Relaxed crystal structures

BaFeN2 (Cmce), no spin, relaxed in r2SCAN:
{"group": "Cmce", "cell": {"a": 5.712, "b": 11.315, "c": 7.669}, "sites": [["Ba", "8f", 0, 0.3439, 0.0594], ["Fe", "8f", 0, 0.0505, 0.1339], ["N", "8f", 0, 0.1126, 0.9171], ["N", "8e", 0.25, 0.0834, 0.25]]}

RbFeN2 (Fd-3m), relaxed in r2SCAN:
{"group": "Fd-3m", "origin": 2, "cell": {"a": 7.922}, "sites": [["Fe", "8a", 0.125, 0.125, 0.125], ["Rb", "8b", 0.375, 0.375, 0.375], ["N", "16c", 0, 0, 0]]}

NaFeN2 (I-42d), relaxed in r2SCAN:
{"group": "I-42d", "cell": {"a": 5.047, "c": 7.726}, "sites": [["Fe", "4a", 0, 0, 0], ["Na", "4b", 0, 0, 0.5], ["N", "8d", 0.137, 0.25, 0.125]]}

Ba2FeN3 (Cmce), relaxed in r2SCAN:
{"group": "Cmce", "cell": {"a": 5.836, "b": 11.41, "c": 12.889}, "sites": [["Ba", "8f", 0, 0.0597, 0.1455], ["Ba", "8f", 0, 0.3579, 0.0804], ["Fe", "8f", 0, 0.7425, 0.166], ["N", "8f", 0, 0.8328, 0.0566], ["N", "8f", 0, 0.5938, 0.1329], ["N", "8e", 0.25, 0.7691, 0.25]]}

Na2FeN2 (Ibam), relaxed in r2SCAN:
{"group": "Ibam", "cell": {"a": 5.753, "b": 9.132, "c": 4.917}, "sites": [["Fe", "4a", 0, 0, 0.25], ["Na", "8j", 0.1184, 0.3458, 0], ["N", "8j", 0.198, 0.0876, 0]]}

Na3Fe2N4 (Pnma), relaxed in r2SCAN:
{"group": "Pnma", "cell": {"a": 5.614, "b": 9.52, "c": 8.885}, "sites": [["Fe", "8d", -0.0378, 0.1232, -0.0117], ["Na", "4c", 0.8683, 0.25, 0.3289], ["Na", "8d", 0.0497, 0.5859, 0.3451], ["N", "8d", 0.1801, 0.0261, 0.0958], ["N", "4c", 0.7572, 0.25, 0.0644], ["N", "4c", 0.1231, 0.25, 0.8801]]}

KFeN2 (C2/c), relaxed in r2SCAN:
{"group": "C2/c", "cell": {"a": 6.186, "b": 10.028, "c": 4.628, "beta": 111.66}, "sites": [["K", "4e", 0, 0.3452, 0.25], ["Fe", "4e", 0, 0.9961, 0.25], ["N", "8f", 0.1651, 0.0912, 0.0881]]}

Na3Fe2N4 (P-1), relaxed in r2SCAN:
{"group": "P-1", "cell": {"a": 5.675, "b": 9.651, "c": 5.735, "alpha": 64.58, "beta": 62.01, "gamma": 89.71}, "sites": [["Fe", "2i", -0.0199, 0.1305, -0.0176], ["Fe", "2i", -0.0136, 0.3809, -0.0146], ["N", "2i", 0.1217, 0.9777, 0.1605], ["N", "2i", 0.0142, 0.4212, 0.2461], ["N", "2i", 0.7087, 0.2281, 0.1299], ["N", "2i", 0.7444, 0.6925, 0.1953], ["Na", "2i", 0.5927, 0.1604, 0.668], ["Na", "2i", 0.6597, 0.4741, 0.6784], ["Na", "2i", 0.7649, 0.8304, 0.6865]]}

Na3Fe2N4 (P-1), relaxed in r2SCAN:
{"group": "P-1", "cell": {"a": 5.579, "b": 6.033, "c": 6.97, "alpha": 89.53, "beta": 88.49, "gamma": 81.99}, "sites": [["Na", "1a", 0, 0, 0], ["Na", "1f", 0.5, 0, 0.5], ["Na", "2i", 0.1814, 0.424, 0.8368], ["Na", "2i", 0.3132, 0.5721, 0.3347], ["Fe", "2i", 0.0407, 0.8596, 0.6317], ["Fe", "2i", 0.4589, 0.1462, 0.1258], ["N", "2i", 0.0486, 0.157, 0.6138], ["N", "2i", 0.1609, 0.2646, 0.1923], ["N", "2i", 0.346, 0.7447, 0.7113], ["N", "2i", 0.4672, 0.8483, 0.1238]]}
